Relaxed structures from a DFT study of SiMe3(OH) adsorbed on Ir(111), with a quarter layer of O in fcc hollows (2×2)

They can include metastable forms and reference structures, such as a clean host or a free molecule. Learned potentials proposed many of the starting structures, and made any amorphous part.

A slab (C3H10Ir64O5Si), relaxed in r2SCAN+rVV10 with the first 32 atoms held:
83
Lattice="10.8437 0 0 -5.4218 9.3909 0 0 0 29" pbc="T T F"
Ir 0 1.565 5
Ir 2.711 1.565 5
Ir 5.422 1.565 5
Ir 8.133 1.565 5
Ir -1.355 3.913 5
Ir 1.355 3.913 5
Ir 4.066 3.913 5
Ir 6.777 3.913 5
Ir -2.711 6.261 5
Ir 0 6.261 5
Ir 2.711 6.261 5
Ir 5.422 6.261 5
Ir -4.066 8.608 5
Ir -1.355 8.608 5
Ir 1.355 8.608 5
Ir 4.066 8.608 5
Ir 1.355 0.783 7.213
Ir 4.066 0.783 7.213
Ir 6.777 0.783 7.213
Ir 9.488 0.783 7.213
Ir 0 3.13 7.213
Ir 2.711 3.13 7.213
Ir 5.422 3.13 7.213
Ir 8.133 3.13 7.213
Ir -1.355 5.478 7.213
Ir 1.355 5.478 7.213
Ir 4.066 5.478 7.213
Ir 6.777 5.478 7.213
Ir -2.711 7.826 7.213
Ir 0 7.826 7.213
Ir 2.711 7.826 7.213
Ir 5.422 7.826 7.213
Ir -1.35 2.35 9.38
Ir 1.363 2.344 9.407
Ir 6.781 2.344 9.398
Ir 4.071 2.351 9.38
Ir -2.703 4.691 9.38
Ir 0 4.69 9.38
Ir 2.718 4.693 9.378
Ir 5.423 4.692 9.382
Ir -4.064 7.043 9.382
Ir -1.351 7.042 9.397
Ir 4.068 7.042 9.399
Ir 1.358 7.053 9.407
Ir -5.416 9.386 9.377
Ir -2.713 9.386 9.378
Ir 0.006 9.387 9.386
Ir 2.703 9.384 9.406
Ir 0.062 1.596 11.634
Ir 2.668 1.589 11.631
Ir 5.472 1.618 11.614
Ir 8.08 1.612 11.623
Ir 1.36 3.849 11.637
Ir -1.351 3.909 11.562
Ir 4.067 3.911 11.56
Ir 6.779 3.854 11.633
Ir -2.66 6.286 11.631
Ir -0.066 6.281 11.623
Ir 2.771 6.28 11.625
Ir 5.368 6.291 11.633
Ir -1.378 8.537 11.608
Ir 4.079 8.543 11.62
Ir -4.065 8.608 11.559
Ir 1.357 8.609 11.619
O 9.488 0.783 12.837
O 1.351 5.484 12.844
O 6.778 5.477 12.847
O 4.1 0.761 12.865
O 1.073 8.7 13.797
H 0.186 9.091 13.859
H 4.139 7.982 14.494
H 3.059 6.607 14.772
H 8.536 1.464 14.949
C 3.36 7.588 15.15
Si 1.911 8.727 15.291
H 6.921 1.749 15.611
C 7.796 1.094 15.66
H 3.801 7.446 16.141
H 0.343 7.074 16.243
C 0.646 8.092 16.498
H -0.25 8.718 16.507
H 8.217 1.18 16.666
H 1.046 8.081 17.514

A slab (C3H10Ir64O5Si), relaxed in r2SCAN+rVV10 with the first 32 atoms held:
83
Lattice="10.8437 0 0 -5.4218 9.3909 0 0 0 29" pbc="T T F"
Ir 0 1.565 5
Ir 2.711 1.565 5
Ir 5.422 1.565 5
Ir 8.133 1.565 5
Ir -1.355 3.913 5
Ir 1.355 3.913 5
Ir 4.066 3.913 5
Ir 6.777 3.913 5
Ir -2.711 6.261 5
Ir 0 6.261 5
Ir 2.711 6.261 5
Ir 5.422 6.261 5
Ir -4.066 8.608 5
Ir -1.355 8.608 5
Ir 1.355 8.608 5
Ir 4.066 8.608 5
Ir 1.355 0.783 7.213
Ir 4.066 0.783 7.213
Ir 6.777 0.783 7.213
Ir 9.488 0.783 7.213
Ir 0 3.13 7.213
Ir 2.711 3.13 7.213
Ir 5.422 3.13 7.213
Ir 8.133 3.13 7.213
Ir -1.355 5.478 7.213
Ir 1.355 5.478 7.213
Ir 4.066 5.478 7.213
Ir 6.777 5.478 7.213
Ir -2.711 7.826 7.213
Ir 0 7.826 7.213
Ir 2.711 7.826 7.213
Ir 5.422 7.826 7.213
Ir 1.357 2.344 9.407
Ir 4.07 2.348 9.38
Ir 6.782 2.344 9.397
Ir -1.351 2.352 9.379
Ir -2.703 4.692 9.38
Ir 0 4.691 9.381
Ir 2.718 4.691 9.377
Ir 5.422 4.691 9.383
Ir -4.061 7.043 9.382
Ir -1.349 7.042 9.398
Ir 4.068 7.042 9.398
Ir 1.36 7.054 9.407
Ir -5.412 9.386 9.373
Ir -2.709 9.386 9.382
Ir 0.015 9.384 9.4
Ir 2.712 9.388 9.392
Ir 0.044 1.589 11.633
Ir 2.648 1.599 11.636
Ir 5.476 1.615 11.623
Ir 8.082 1.615 11.613
Ir 1.355 3.85 11.637
Ir -1.352 3.91 11.562
Ir 4.066 3.91 11.56
Ir 6.778 3.854 11.633
Ir -2.657 6.289 11.631
Ir -0.062 6.285 11.625
Ir 2.776 6.277 11.623
Ir 5.37 6.289 11.634
Ir -1.366 8.538 11.622
Ir 4.09 8.54 11.606
Ir -4.064 8.608 11.559
Ir 1.359 8.609 11.619
O 4.068 0.782 12.834
O 1.356 5.486 12.845
O 6.779 5.478 12.846
O 9.456 0.762 12.866
O 1.634 8.698 13.801
H 2.525 9.079 13.864
H -1.443 8.019 14.499
H -0.376 6.635 14.782
H 5.037 1.495 14.936
C -0.667 7.62 15.156
Si 0.793 8.745 15.293
C 5.773 1.12 15.649
H 6.656 1.764 15.595
H -1.11 7.487 16.148
H 2.338 7.08 16.263
C 2.048 8.104 16.508
H 2.952 8.719 16.514
H 5.353 1.218 16.654
H 1.644 8.108 17.523

A slab (C3H10Ir64O5Si), relaxed in r2SCAN+rVV10 with the first 32 atoms held:
83
Lattice="10.8437 0 0 -5.4218 9.3909 0 0 0 29" pbc="T T F"
Ir 0 1.565 5
Ir 2.711 1.565 5
Ir 5.422 1.565 5
Ir 8.133 1.565 5
Ir -1.355 3.913 5
Ir 1.355 3.913 5
Ir 4.066 3.913 5
Ir 6.777 3.913 5
Ir -2.711 6.261 5
Ir 0 6.261 5
Ir 2.711 6.261 5
Ir 5.422 6.261 5
Ir -4.066 8.608 5
Ir -1.355 8.608 5
Ir 1.355 8.608 5
Ir 4.066 8.608 5
Ir 1.355 0.783 7.213
Ir 4.066 0.783 7.213
Ir 6.777 0.783 7.213
Ir 9.488 0.783 7.213
Ir 0 3.13 7.213
Ir 2.711 3.13 7.213
Ir 5.422 3.13 7.213
Ir 8.133 3.13 7.213
Ir -1.355 5.478 7.213
Ir 1.355 5.478 7.213
Ir 4.066 5.478 7.213
Ir 6.777 5.478 7.213
Ir -2.711 7.826 7.213
Ir 0 7.826 7.213
Ir 2.711 7.826 7.213
Ir 5.422 7.826 7.213
Ir -1.35 2.35 9.38
Ir 1.363 2.344 9.407
Ir 6.781 2.344 9.398
Ir 4.07 2.351 9.38
Ir -2.703 4.691 9.38
Ir 0 4.69 9.38
Ir 2.718 4.693 9.378
Ir 5.423 4.693 9.382
Ir -4.064 7.043 9.382
Ir -1.351 7.042 9.397
Ir 4.068 7.042 9.399
Ir 1.358 7.053 9.407
Ir -5.416 9.386 9.377
Ir -2.713 9.386 9.378
Ir 0.006 9.388 9.386
Ir 2.703 9.384 9.407
Ir 0.061 1.595 11.634
Ir 2.668 1.589 11.632
Ir 5.472 1.618 11.614
Ir 8.08 1.612 11.623
Ir 1.36 3.848 11.637
Ir -1.351 3.909 11.562
Ir 4.067 3.911 11.56
Ir 6.779 3.854 11.633
Ir -2.66 6.287 11.631
Ir -0.066 6.281 11.623
Ir 2.771 6.28 11.624
Ir 5.368 6.291 11.633
Ir -1.378 8.537 11.608
Ir 4.079 8.544 11.62
Ir -4.065 8.608 11.559
Ir 1.358 8.608 11.618
O 9.487 0.783 12.839
O 1.351 5.484 12.844
O 6.777 5.478 12.847
O 4.101 0.76 12.865
O 1.077 8.704 13.796
H 0.195 9.107 13.861
H 4.136 7.952 14.485
H 3.054 6.574 14.736
H 8.533 1.427 14.988
C 3.355 7.548 15.132
Si 1.909 8.687 15.293
C 7.803 1.043 15.702
H 6.931 1.702 15.684
H 3.794 7.387 16.121
H 0.334 7.015 16.197
C 0.638 8.025 16.48
H -0.256 8.653 16.504
H 8.242 1.101 16.702
H 1.037 7.986 17.497

A slab (C3H10Ir64O5Si), relaxed in r2SCAN+rVV10 with the first 32 atoms held:
83
Lattice="10.8437 0 0 -5.4218 9.3909 0 0 0 29" pbc="T T F"
Ir 0 1.565 5
Ir 2.711 1.565 5
Ir 5.422 1.565 5
Ir 8.133 1.565 5
Ir -1.355 3.913 5
Ir 1.355 3.913 5
Ir 4.066 3.913 5
Ir 6.777 3.913 5
Ir -2.711 6.261 5
Ir 0 6.261 5
Ir 2.711 6.261 5
Ir 5.422 6.261 5
Ir -4.066 8.608 5
Ir -1.355 8.608 5
Ir 1.355 8.608 5
Ir 4.066 8.608 5
Ir 1.355 0.783 7.213
Ir 4.066 0.783 7.213
Ir 6.777 0.783 7.213
Ir 9.488 0.783 7.213
Ir 0 3.13 7.213
Ir 2.711 3.13 7.213
Ir 5.422 3.13 7.213
Ir 8.133 3.13 7.213
Ir -1.355 5.478 7.213
Ir 1.355 5.478 7.213
Ir 4.066 5.478 7.213
Ir 6.777 5.478 7.213
Ir -2.711 7.826 7.213
Ir 0 7.826 7.213
Ir 2.711 7.826 7.213
Ir 5.422 7.826 7.213
Ir 1.357 2.349 9.399
Ir 4.07 2.348 9.383
Ir 6.783 2.346 9.396
Ir -1.352 2.353 9.4
Ir -2.701 4.69 9.39
Ir -0.001 4.691 9.396
Ir 2.719 4.69 9.377
Ir 5.422 4.69 9.381
Ir -4.061 7.045 9.381
Ir -1.35 7.038 9.398
Ir 1.36 7.046 9.379
Ir 4.071 7.04 9.401
Ir -5.414 9.388 9.378
Ir -2.71 9.387 9.382
Ir 0.007 9.387 9.38
Ir 2.71 9.386 9.38
Ir 0.065 1.588 11.625
Ir 2.656 1.597 11.637
Ir 5.475 1.594 11.633
Ir 8.066 1.591 11.625
Ir 1.369 3.846 11.622
Ir 6.762 3.842 11.622
Ir -1.358 3.909 11.62
Ir 4.066 3.913 11.558
Ir -2.659 6.309 11.623
Ir -0.05 6.309 11.616
Ir 2.77 6.293 11.629
Ir 5.365 6.294 11.635
Ir 4.068 8.541 11.634
Ir -4.065 8.607 11.559
Ir -1.356 8.55 11.63
Ir 1.357 8.605 11.561
O 4.066 0.783 12.842
O 9.487 0.784 12.833
O 6.783 5.476 12.835
O 1.358 5.48 12.852
H -1.046 4.463 13.439
H -1.029 2.835 14.314
C -1.469 3.829 14.281
H 8.287 3.79 14.254
H -1.212 7.106 14.544
H 1.197 5.251 14.791
H -2.682 6.571 15.357
C -1.594 6.628 15.452
O 0.801 4.979 15.63
Si -0.837 4.946 15.692
H -1.359 7.287 16.291
C -1.31 4.17 17.308
H -0.895 3.165 17.4
H 8.449 4.106 17.414
H -0.924 4.771 18.135

A slab (C3H10Ir64O5Si), relaxed in rev-vdW-DF2 with the first 32 atoms held:
83
Lattice="10.9141 0 0 -5.4571 9.4519 0 0 0 29.1885" pbc="T T F"
Ir 0 1.575 5.033
Ir 2.729 1.575 5.033
Ir 5.457 1.575 5.033
Ir 8.186 1.575 5.033
Ir -1.364 3.938 5.033
Ir 1.364 3.938 5.033
Ir 4.092 3.938 5.033
Ir 6.821 3.938 5.033
Ir -2.729 6.302 5.033
Ir 0 6.302 5.033
Ir 2.729 6.302 5.033
Ir 5.457 6.302 5.033
Ir -4.092 8.664 5.033
Ir -1.364 8.664 5.033
Ir 1.364 8.664 5.033
Ir 4.092 8.664 5.033
Ir 1.364 0.788 7.26
Ir 4.092 0.788 7.26
Ir 6.821 0.788 7.26
Ir 9.55 0.788 7.26
Ir 0 3.15 7.26
Ir 2.729 3.15 7.26
Ir 5.457 3.15 7.26
Ir 8.186 3.15 7.26
Ir -1.364 5.514 7.26
Ir 1.364 5.514 7.26
Ir 4.092 5.514 7.26
Ir 6.821 5.514 7.26
Ir -2.729 7.877 7.26
Ir 0 7.877 7.26
Ir 2.729 7.877 7.26
Ir 5.457 7.877 7.26
Ir -1.36 2.365 9.441
Ir 4.096 2.366 9.441
Ir -2.722 4.722 9.442
Ir 0.001 4.721 9.441
Ir 2.734 4.725 9.44
Ir 5.458 4.724 9.444
Ir -4.091 7.089 9.444
Ir -5.453 9.448 9.439
Ir -2.73 9.448 9.44
Ir 0.005 9.449 9.447
Ir 1.372 2.359 9.475
Ir 6.824 2.36 9.465
Ir -1.36 7.088 9.464
Ir 1.366 7.101 9.469
Ir 4.094 7.088 9.466
Ir 2.719 9.445 9.468
Ir -1.36 3.935 11.636
Ir 4.093 3.937 11.634
Ir -4.092 8.665 11.634
Ir 0.055 1.603 11.707
Ir 2.691 1.597 11.704
Ir 5.501 1.627 11.684
Ir 8.14 1.619 11.694
Ir 1.368 3.88 11.709
Ir 6.823 3.885 11.705
Ir -2.682 6.325 11.704
Ir -0.06 6.318 11.696
Ir 2.783 6.318 11.696
Ir 5.407 6.329 11.707
Ir -1.388 8.6 11.678
Ir 4.105 8.606 11.694
Ir 1.367 8.665 11.695
O 9.549 0.788 12.935
O 1.361 5.519 12.939
O 6.822 5.513 12.94
O 4.132 0.763 12.961
O 1.058 8.776 13.891
H 0.175 9.204 13.939
H 4.063 7.889 14.605
H 2.924 6.555 14.932
H 8.653 1.369 15.114
C 3.273 7.537 15.286
Si 1.869 8.746 15.417
C 7.877 1.031 15.816
H 7.035 1.739 15.764
H 0.191 7.152 16.318
H 3.725 7.401 16.282
C 0.539 8.158 16.593
H -0.33 8.834 16.591
H 8.293 1.078 16.836
H 0.922 8.117 17.625

A slab (C3H10Ir64O5Si), relaxed in vdW-DF2 with the first 32 atoms held:
83
Lattice="11.2731 0 0 -5.6365 9.7628 0 0 0 30.1484" pbc="T T F"
Ir 0 1.627 5.198
Ir 2.818 1.627 5.198
Ir 5.637 1.627 5.198
Ir 8.455 1.627 5.198
Ir -1.409 4.068 5.198
Ir 1.409 4.068 5.198
Ir 4.227 4.068 5.198
Ir 7.045 4.068 5.198
Ir -2.818 6.509 5.198
Ir 0 6.509 5.198
Ir 2.818 6.509 5.198
Ir 5.637 6.509 5.198
Ir -4.227 8.949 5.198
Ir -1.409 8.949 5.198
Ir 1.409 8.949 5.198
Ir 4.227 8.949 5.198
Ir 1.409 0.814 7.499
Ir 4.227 0.814 7.499
Ir 7.045 0.814 7.499
Ir 9.864 0.814 7.499
Ir 0 3.254 7.499
Ir 2.818 3.254 7.499
Ir 5.637 3.254 7.499
Ir 8.455 3.254 7.499
Ir -1.409 5.695 7.499
Ir 1.409 5.695 7.499
Ir 4.227 5.695 7.499
Ir 7.045 5.695 7.499
Ir -2.818 8.136 7.499
Ir 0 8.136 7.499
Ir 2.818 8.136 7.499
Ir 5.637 8.136 7.499
Ir -1.406 2.442 9.742
Ir 4.229 2.443 9.742
Ir -2.81 4.877 9.74
Ir 0.001 4.878 9.743
Ir 2.825 4.879 9.739
Ir 5.637 4.881 9.743
Ir -4.226 7.322 9.743
Ir -5.631 9.758 9.738
Ir -2.82 9.761 9.741
Ir 0.006 9.759 9.748
Ir 1.412 2.439 9.775
Ir 7.045 2.44 9.764
Ir -1.408 7.322 9.764
Ir 1.409 7.333 9.772
Ir 4.226 7.323 9.765
Ir 2.809 9.758 9.771
Ir -1.401 4.063 12.006
Ir 4.229 4.066 12.005
Ir -4.226 8.949 12.004
Ir 0.103 1.679 12.116
Ir 2.734 1.676 12.118
Ir 5.722 1.705 12.09
Ir 8.356 1.703 12.096
Ir 1.417 3.956 12.118
Ir 7.048 3.978 12.111
Ir -2.739 6.551 12.11
Ir -0.113 6.555 12.102
Ir 2.921 6.55 12.1
Ir 5.548 6.558 12.112
Ir -1.435 8.836 12.085
Ir 4.242 8.836 12.097
Ir 1.414 8.95 12.062
O 9.858 0.815 13.237
O 1.404 5.703 13.242
O 4.26 0.793 13.272
O 7.043 5.696 13.275
O 1.092 9.071 14.429
H 0.208 9.478 14.465
H 4.11 8.19 15.134
H 8.926 1.383 15.516
H 2.964 6.886 15.484
C 3.328 7.861 15.822
Si 1.932 9.104 15.946
H 7.358 1.814 16.217
C 8.18 1.092 16.259
H 3.788 7.727 16.806
H 0.272 7.579 17.014
H 8.639 1.168 17.25
C 0.642 8.587 17.219
H -0.215 9.267 17.223
H 1.068 8.592 18.227
